Relaxed surfaces of Sc8ZrN6 (R-3)

Miller indices refer to the conventional cell with roughly a = 5.6 Å, c = 23.8 Å. A slab's termination, or an adsorbate's site, needn't be the most stable one. Unless it was free, the lattice is the bulk crystal's, which may come from another functional.

A (2-1-13) slab (24 N, 32 Sc and 4 Zr atoms), relaxed in r2SCAN:
60
Lattice="8.5547 0 0 1.8167 9.4841 0 0 0 24.7681" pbc="T T F"
Sc 3.959 0.881 7.588
Sc 4.598 4.033 7.563
Sc 5.203 7.198 7.566
N 5.578 2.212 7.99
N 6.157 5.375 8.017
N 6.787 8.529 7.991
Zr 6.738 0.348 8.596
Sc 7.358 3.5 8.566
Sc 7.965 6.674 8.566
N 8.549 1.635 8.919
N 9.158 4.801 8.922
N 9.76 7.967 8.919
Sc 1.655 2.955 9.246
Sc 2.261 6.128 9.243
Sc 2.881 9.278 9.28
Sc 4.981 2.329 10.165
Sc 5.592 5.482 10.153
Sc 6.193 8.641 10.168
N 6.135 0.464 10.638
N 6.717 3.63 10.646
N 7.324 6.79 10.645
Sc 7.957 1.76 11.091
Zr 8.553 4.917 11.088
Sc 9.167 8.069 11.09
N 1.265 3.041 11.481
N 1.866 6.191 11.481
N 2.485 9.356 11.482
Sc 2.313 1.211 11.966
Sc 2.917 4.359 11.991
Sc 3.516 7.503 11.967
Sc 5.637 0.557 12.777
Sc 6.242 3.705 12.802
Sc 6.855 6.898 12.801
N 7.29 1.875 13.287
N 7.887 5.044 13.286
N 8.506 8.209 13.287
Zr 0.001 -0.001 13.68
Sc 9.152 3.156 13.678
Sc 9.759 6.331 13.678
N 1.838 1.286 14.123
N 2.42 4.452 14.13
N 3.048 7.611 14.123
Sc 3.574 2.587 14.603
Sc 4.178 5.759 14.6
Sc 4.779 8.918 14.615
Sc 6.899 1.961 15.522
Sc 7.491 5.123 15.488
Sc 8.11 8.272 15.525
N 7.951 0.115 15.846
N 8.56 3.281 15.849
N 9.166 6.433 15.849
Sc 1.197 1.416 16.202
Zr 1.817 4.568 16.172
Sc 2.407 7.726 16.202
N 2.977 2.704 16.779
N 3.585 5.871 16.778
N 4.214 9.025 16.751
Sc 3.957 0.883 17.205
Sc 4.596 4.035 17.18
Sc 5.168 7.203 17.202

A (01-18) slab (30 N, 40 Sc and 5 Zr atoms), relaxed in r2SCAN:
75
Lattice="5.5752 0 0 0 15.1194 0 0 0 31.0642" pbc="T T F"
Sc 0.607 12.516 7.583
Sc 3.649 11.119 8.368
N 4.518 12.991 8.576
Sc 0.881 9.78 9.157
N 1.79 11.835 9.29
Sc 2.732 13.711 9.682
Sc 3.671 8.407 10.011
N 4.596 10.386 10.184
Zr 5.535 12.485 10.493
Sc 0.901 7.04 10.858
N 0.993 14.401 10.852
N 1.814 9.025 11.003
Sc 2.747 11.07 11.319
N 3.736 13.297 11.568
Sc 4.958 0.165 11.69
Sc 3.703 5.649 11.701
N 4.625 7.647 11.844
Sc 5.545 9.724 12.138
Sc 0.905 4.26 12.537
N 0.918 11.814 12.475
Sc 1.937 13.84 12.599
N 1.84 6.257 12.683
Zr 2.762 8.344 12.966
N 3.699 10.447 13.296
Sc 3.711 2.892 13.436
Sc 4.634 12.43 13.436
N 4.64 4.893 13.521
Sc 5.561 6.963 13.81
N 0.903 9.063 14.135
Sc 0.937 1.554 14.301
Sc 1.834 11.043 14.261
N 1.856 3.527 14.374
Sc 2.779 5.6 14.655
N 3.705 7.682 14.961
Sc 3.742 0.213 15.113
Sc 4.628 9.66 15.095
N 4.645 2.174 15.268
Zr 0 4.242 15.532
N 0.931 6.31 15.796
Sc 1.833 8.27 15.951
Sc 0.947 13.943 15.969
N 1.87 0.801 16.104
Sc 2.796 2.884 16.409
N 3.719 4.957 16.69
Sc 4.638 6.93 16.763
Sc 3.741 12.56 16.803
N 4.672 14.54 16.929
Sc 0.014 1.52 17.254
N 0.935 3.59 17.543
Sc 1.864 5.591 17.628
Sc 0.942 11.173 17.629
N 1.877 13.156 17.769
Zr 2.813 0.14 18.098
N 3.735 2.227 18.382
Sc 4.67 4.223 18.527
Sc 3.638 9.763 18.465
N 4.657 11.789 18.589
Sc 0.031 13.88 18.926
N 0.95 0.836 19.22
Sc 1.872 2.835 19.363
Sc 0.617 8.319 19.374
N 1.839 10.306 19.497
Sc 2.828 12.533 19.745
N 3.761 14.578 20.061
Sc 4.675 1.444 20.206
N 4.582 9.202 20.212
Zr 0.041 11.119 20.572
N 0.979 13.217 20.881
Sc 1.904 0.076 21.053
Sc 2.843 9.892 21.383
N 3.785 11.768 21.775
Sc 4.695 13.823 21.907
N 1.058 10.613 22.488
Sc 1.926 12.484 22.696
Sc 4.968 11.087 23.482
